Relaxed structures from a DFT study of a free-standing (-111) film of 10 cation layers cut from monoclinic (P21/c) ZrO2; bare

They can include metastable forms, forms that only their symmetry keeps from distorting, and reference structures, such as a clean host or a free molecule. Many lattices were held, and may come from another functional. Learned potentials proposed many of the starting structures, and made any amorphous part.

A film (80 O and 40 Zr atoms), relaxed in r2SCAN+rVV10:
120
Lattice="6.7597 0 0 3.2553 6.5656 0 0 0 44.9" pbc="T T F"
O 8.554 4.415 6.978
O 5.568 3.543 7.414
O 0.293 0.185 7.513
O 3.397 2.365 7.857
Zr 3.565 4.496 7.862
Zr 5.41 1.585 8.13
O 7.291 6.556 8.159
Zr 2.079 0.879 8.409
Zr 7.182 4.488 8.404
O 7.374 2.327 8.923
O 5.174 5.451 9.121
O 2.381 4.581 9.475
O 5.152 1.901 10.1
O 2.365 1.159 10.488
O 6.926 4.285 10.709
Zr 7.134 2.091 11.038
O 0.174 0.034 11.156
Zr 5.402 5.661 11.268
Zr 8.88 5.037 11.463
O 4.091 4.12 11.616
Zr 3.867 2.089 11.734
O 7.368 6.454 12.041
O 1.895 2.995 12.246
O 5.82 2.203 12.613
O 5.177 6.133 13.294
O 9.12 5.303 13.672
O 3.638 1.872 13.879
Zr 7.131 6.222 14.197
O 6.926 4.18 14.308
Zr 2.13 3.289 14.464
Zr 5.618 2.62 14.626
O 7.584 1.727 14.771
Zr 3.874 6.249 14.875
O 4.113 4.038 15.207
O 5.389 0.603 15.403
O 5.834 6.339 15.79
O 1.917 3.735 16.459
O 5.867 2.906 16.838
O 3.638 6.036 17.04
Zr 3.883 3.826 17.364
O 3.669 1.781 17.465
Zr 5.635 0.886 17.623
Zr 2.364 0.221 17.786
O 7.587 5.891 17.945
Zr 7.373 3.848 18.049
O 0.859 1.638 18.37
O 5.39 4.767 18.572
O 2.58 3.935 18.954
O 5.422 1.34 19.62
O 2.613 0.506 20.003
O 7.143 3.637 20.205
Zr 7.389 1.425 20.527
O 3.671 5.947 20.628
Zr 5.639 5.054 20.789
Zr 2.368 4.388 20.95
O 4.335 3.493 21.111
Zr 4.119 1.45 21.21
O 7.621 5.805 21.533
O 2.136 2.369 21.734
O 6.086 1.534 22.116
O 5.425 5.508 22.784
O 2.615 4.674 23.166
O 3.889 1.238 23.368
Zr 7.391 5.592 23.69
O 7.176 3.549 23.79
Zr 2.384 2.656 23.951
Zr 5.872 1.988 24.111
O 1.079 1.095 24.272
Zr 4.122 5.617 24.374
O 4.367 3.406 24.696
O 8.897 6.536 24.898
O 6.088 5.703 25.281
O 2.17 3.107 25.947
O 6.12 2.274 26.329
O 3.892 5.403 26.531
Zr 4.138 3.193 26.852
O 3.923 1.15 26.955
Zr 5.891 0.254 27.114
Zr 5.875 6.156 27.278
O 7.841 5.259 27.436
Zr 7.626 3.215 27.536
O 1.112 1.006 27.861
O 5.643 4.135 28.062
O 2.833 3.306 28.441
O 5.675 0.702 29.109
O 6.12 6.437 29.497
O 7.396 3.003 29.693
Zr 0.876 0.793 30.025
O 3.926 5.314 30.131
Zr 5.891 4.42 30.275
Zr 2.62 3.752 30.436
O 4.583 2.86 30.591
Zr 4.379 0.818 30.703
O 7.872 5.168 31.022
O 2.39 1.737 31.227
O 6.332 0.908 31.606
O 5.691 4.834 32.288
O 2.855 4.042 32.654
O 4.142 0.583 32.859
Zr 7.643 4.947 33.167
O 7.42 2.917 33.286
Zr 2.63 2 33.437
Zr 6.108 1.375 33.631
O 1.321 0.436 33.742
Zr 4.376 4.945 33.863
O 4.586 2.752 34.191
O 9.145 5.878 34.413
O 6.358 5.137 34.801
O 2.373 2.454 35.425
O 6.337 1.585 35.778
O 4.137 4.71 35.978
Zr 4.331 2.548 36.496
Zr 9.433 6.158 36.492
O 4.221 0.48 36.744
Zr 6.1 5.45 36.77
Zr 7.949 2.54 37.038
O 8.115 4.671 37.04
O 1.204 0.286 37.387
O 5.944 3.493 37.487
O 2.959 2.622 37.922
